Relaxed crystal structures

LiGdHg6Cd4Te4Se8 (P1), relaxed in r2SCAN+rVV10:
{"group": "P1", "cell": {"a": 13.243, "b": 7.658, "c": 7.261, "alpha": 89.75, "beta": 90.24, "gamma": 89.91}, "sites": [["Gd", "1a", 0.1852, 0.1527, 1.0027], ["Li", "1a", 0.3206, 0.3452, 0.5061], ["Hg", "1a", 0.821, 0.1528, 0.0025], ["Hg", "1a", 0.1802, 0.8305, 0.4744], ["Hg", "1a", 0.8259, 0.8391, 0.4965], ["Hg", "1a", 0.668, 0.6635, 0.0013], ["Hg", "1a", 0.3382, 0.6583, 0.0112], ["Hg", "1a", 0.6584, 0.3262, 0.4912], ["Cd", "1a", -0.0028, 0.3133, 0.4708], ["Cd", "1a", -0.0006, 0.6823, 0.9738], ["Cd", "1a", 0.501, 0.8217, 0.4596], ["Cd", "1a", 0.5051, 0.1868, 0.9799], ["Te", "1a", 0.9967, 0.3276, 0.8626], ["Te", "1a", -0.0004, 0.6684, 0.3621], ["Te", "1a", 0.5006, 0.8373, 0.8521], ["Te", "1a", 0.4846, 0.1736, 0.3622], ["Se", "1a", 0.1721, 0.1698, 0.3817], ["Se", "1a", 0.8271, 0.1652, 0.3679], ["Se", "1a", 0.1712, 0.821, 0.856], ["Se", "1a", 0.8304, 0.8327, 0.8648], ["Se", "1a", 0.6692, 0.659, 0.3668], ["Se", "1a", 0.3361, 0.647, 0.3712], ["Se", "1a", 0.6704, 0.3393, 0.8614], ["Se", "1a", 0.3386, 0.3428, 0.8505]]}

GdAgHg6Cd4Te4Se8 (P1), relaxed in r2SCAN+rVV10:
{"group": "P1", "cell": {"a": 13.279, "b": 7.699, "c": 7.268, "alpha": 89.79, "beta": 90.34, "gamma": 89.92}, "sites": [["Gd", "1a", 0.1865, 0.1554, 0.0015], ["Ag", "1a", 0.3196, 0.3289, 0.5021], ["Hg", "1a", 0.8235, 0.1539, 0.0018], ["Hg", "1a", 0.1765, 0.8229, 0.4772], ["Hg", "1a", 0.8253, 0.8378, 0.4964], ["Hg", "1a", 0.6681, 0.6659, 0.0016], ["Hg", "1a", 0.3381, 0.6706, 0.0113], ["Hg", "1a", 0.6584, 0.3272, 0.494], ["Cd", "1a", 0.9918, 0.3118, 0.4737], ["Cd", "1a", 0.9985, 0.6836, 0.9743], ["Cd", "1a", 0.5012, 0.817, 0.4608], ["Cd", "1a", 0.5081, 0.1907, 0.977], ["Te", "1a", 0.9977, 0.3301, 0.8637], ["Te", "1a", 0.9968, 0.6633, 0.3621], ["Te", "1a", 0.5018, 0.8415, 0.8519], ["Te", "1a", 0.4888, 0.167, 0.3594], ["Se", "1a", 0.1618, 0.1591, 0.3776], ["Se", "1a", 0.8243, 0.1615, 0.3673], ["Se", "1a", 0.1695, 0.8239, 0.8568], ["Se", "1a", 0.8303, 0.8346, 0.8648], ["Se", "1a", 0.6689, 0.6566, 0.3668], ["Se", "1a", 0.3346, 0.6503, 0.3711], ["Se", "1a", 0.673, 0.3427, 0.8622], ["Se", "1a", 0.3408, 0.3499, 0.8619]]}

GdAgHg7Cd3Te4Se8 (P1), relaxed in r2SCAN+rVV10:
{"group": "P1", "cell": {"a": 13.328, "b": 7.706, "c": 7.251, "alpha": 89.86, "beta": 90.03, "gamma": 89.49}, "sites": [["Gd", "1a", 0.1756, 0.1578, -0.0001], ["Ag", "1a", 0.0152, 0.3049, 0.4727], ["Hg", "1a", 0.824, 0.1585, 0.0082], ["Hg", "1a", 0.155, 0.8334, 0.4821], ["Hg", "1a", 0.8258, 0.8407, 0.4846], ["Hg", "1a", 0.6776, 0.6635, 0.0004], ["Hg", "1a", 0.3352, 0.6741, 0.0078], ["Hg", "1a", 0.6911, 0.3351, 0.4992], ["Hg", "1a", 0.351, 0.3386, 0.4854], ["Cd", "1a", 0.9935, 0.6801, 0.9763], ["Cd", "1a", 0.4979, 0.8101, 0.4694], ["Cd", "1a", 0.5039, 0.1875, 0.9709], ["Te", "1a", 0.9926, 0.3323, 0.8544], ["Te", "1a", -0.0061, 0.6498, 0.3625], ["Te", "1a", 0.5023, 0.8352, 0.8589], ["Te", "1a", 0.5167, 0.1609, 0.3588], ["Se", "1a", 0.1854, 0.1604, 0.3787], ["Se", "1a", 0.8445, 0.163, 0.3688], ["Se", "1a", 0.1659, 0.823, 0.8614], ["Se", "1a", 0.8291, 0.8402, 0.8591], ["Se", "1a", 0.6675, 0.6584, 0.3672], ["Se", "1a", 0.3279, 0.664, 0.3721], ["Se", "1a", 0.6698, 0.3401, 0.8648], ["Se", "1a", 0.3362, 0.3467, 0.8616]]}

GdAgHg7Cd3Te4Se8 (P1), relaxed in r2SCAN+rVV10:
{"group": "P1", "cell": {"a": 7.649, "b": 7.689, "c": 14.607, "alpha": 89.9, "beta": 90.35, "gamma": 120.09}, "sites": [["Gd", "1a", 0.3707, 0.3318, 1.0058], ["Ag", "1a", -0.008, 0.6821, 0.9822], ["Hg", "1a", 0.6647, 0.9911, 0.0018], ["Hg", "1a", 0.3282, -0.0155, 0.2541], ["Hg", "1a", 0.6796, 0.6761, 0.2579], ["Cd", "1a", 0.9935, 0.3159, 0.2344], ["Hg", "1a", 0.3336, 0.3318, 0.497], ["Hg", "1a", 0.662, 0.9998, 0.5001], ["Cd", "1a", -0.0004, 0.6877, 0.4921], ["Hg", "1a", 0.3487, 0.0145, 0.7481], ["Hg", "1a", 0.6584, 0.6686, 0.741], ["Cd", "1a", 0.0036, 0.3112, 0.7435], ["Se", "1a", 0.3404, 0.3307, 0.1953], ["Se", "1a", 0.6569, 0.9876, 0.1849], ["Te", "1a", -0.0049, 0.6634, 0.1721], ["Se", "1a", 0.3357, 0.0057, 0.4358], ["Se", "1a", 0.6604, 0.6706, 0.4387], ["Te", "1a", -0.0035, 0.3391, 0.428], ["Se", "1a", 0.3371, 0.3312, 0.681], ["Se", "1a", 0.6666, 0.9997, 0.6824], ["Te", "1a", 0.0049, 0.6641, 0.6841], ["Se", "1a", 0.3386, 0.9905, 0.9304], ["Se", "1a", 0.6648, 0.6762, 0.9253], ["Te", "1a", 1.0048, 0.3364, 0.9356]]}

GdAgHg7Cd3Te4Se8 (P1), relaxed in HSEsol:
{"group": "P1", "cell": {"a": 7.62, "b": 7.643, "c": 14.493, "alpha": 89.96, "beta": 90.27, "gamma": 120.28}, "sites": [["Gd", "1a", 0.3713, 0.3374, 0.0056], ["Ag", "1a", 1.0008, 0.6881, 0.9846], ["Hg", "1a", 0.6683, 0.996, 0.0001], ["Hg", "1a", 0.3306, 0.986, 0.2531], ["Hg", "1a", 0.6727, 0.6725, 0.2565], ["Cd", "1a", 0.9904, 0.3148, 0.2381], ["Hg", "1a", 0.3429, 0.336, 0.4982], ["Hg", "1a", 0.663, 0.999, 0.5004], ["Cd", "1a", 1.0046, 0.6894, 0.4917], ["Hg", "1a", 0.3465, 0.0102, 0.7477], ["Hg", "1a", 0.6546, 0.6658, 0.7437], ["Cd", "1a", 0.0013, 0.3125, 0.7425], ["Se", "1a", 0.3363, 0.3282, 0.1958], ["Se", "1a", 0.6559, 0.9866, 0.1842], ["Te", "1a", 0.9928, 0.6618, 0.1753], ["Se", "1a", 0.3415, 0.009, 0.4355], ["Se", "1a", 0.6663, 0.6736, 0.4381], ["Te", "1a", 1.0029, 0.3389, 0.4312], ["Se", "1a", 0.3351, 0.3288, 0.6822], ["Se", "1a", 0.6638, 0.996, 0.683], ["Te", "1a", 0, 0.6642, 0.6839], ["Se", "1a", 0.3452, 0.9979, 0.9306], ["Se", "1a", 0.6735, 0.6827, 0.9272], ["Te", "1a", 0.0077, 0.342, 0.9349]]}

GdCuHg7Cd3Te4Se8 (P1), relaxed in r2SCAN+rVV10:
{"group": "P1", "cell": {"a": 7.615, "b": 7.658, "c": 14.46, "alpha": 89.85, "beta": 90.18, "gamma": 120.13}, "sites": [["Gd", "1a", 0.3605, 0.3298, -0.0014], ["Cu", "1a", 0.9984, 0.6849, 0.9882], ["Hg", "1a", 0.6639, 0.9906, -0.0022], ["Hg", "1a", 0.3279, 0.9849, 0.252], ["Hg", "1a", 0.6824, 0.6774, 0.2534], ["Cd", "1a", 0.9966, 0.3182, 0.2325], ["Hg", "1a", 0.3349, 0.3336, 0.5016], ["Hg", "1a", 0.6614, 0.9979, 0.5027], ["Cd", "1a", -0.0006, 0.6895, 0.4871], ["Hg", "1a", 0.3396, 0.0052, 0.7535], ["Hg", "1a", 0.663, 0.6682, 0.7499], ["Cd", "1a", -0.0003, 0.3131, 0.7444], ["Se", "1a", 0.3421, 0.3317, 0.1887], ["Se", "1a", 0.6589, 0.9902, 0.1836], ["Te", "1a", 0.9986, 0.6651, 0.1654], ["Se", "1a", 0.339, 0.0102, 0.435], ["Se", "1a", 0.6582, 0.6702, 0.4362], ["Te", "1a", 0.9978, 0.338, 0.4278], ["Se", "1a", 0.3376, 0.3308, 0.6872], ["Se", "1a", 0.6625, 0.9949, 0.6868], ["Te", "1a", 0.0018, 0.6628, 0.6805], ["Se", "1a", 0.3151, 0.9672, 0.9373], ["Se", "1a", 0.6964, 0.6791, 0.9349], ["Te", "1a", 0.9966, 0.3574, 0.9379]]}
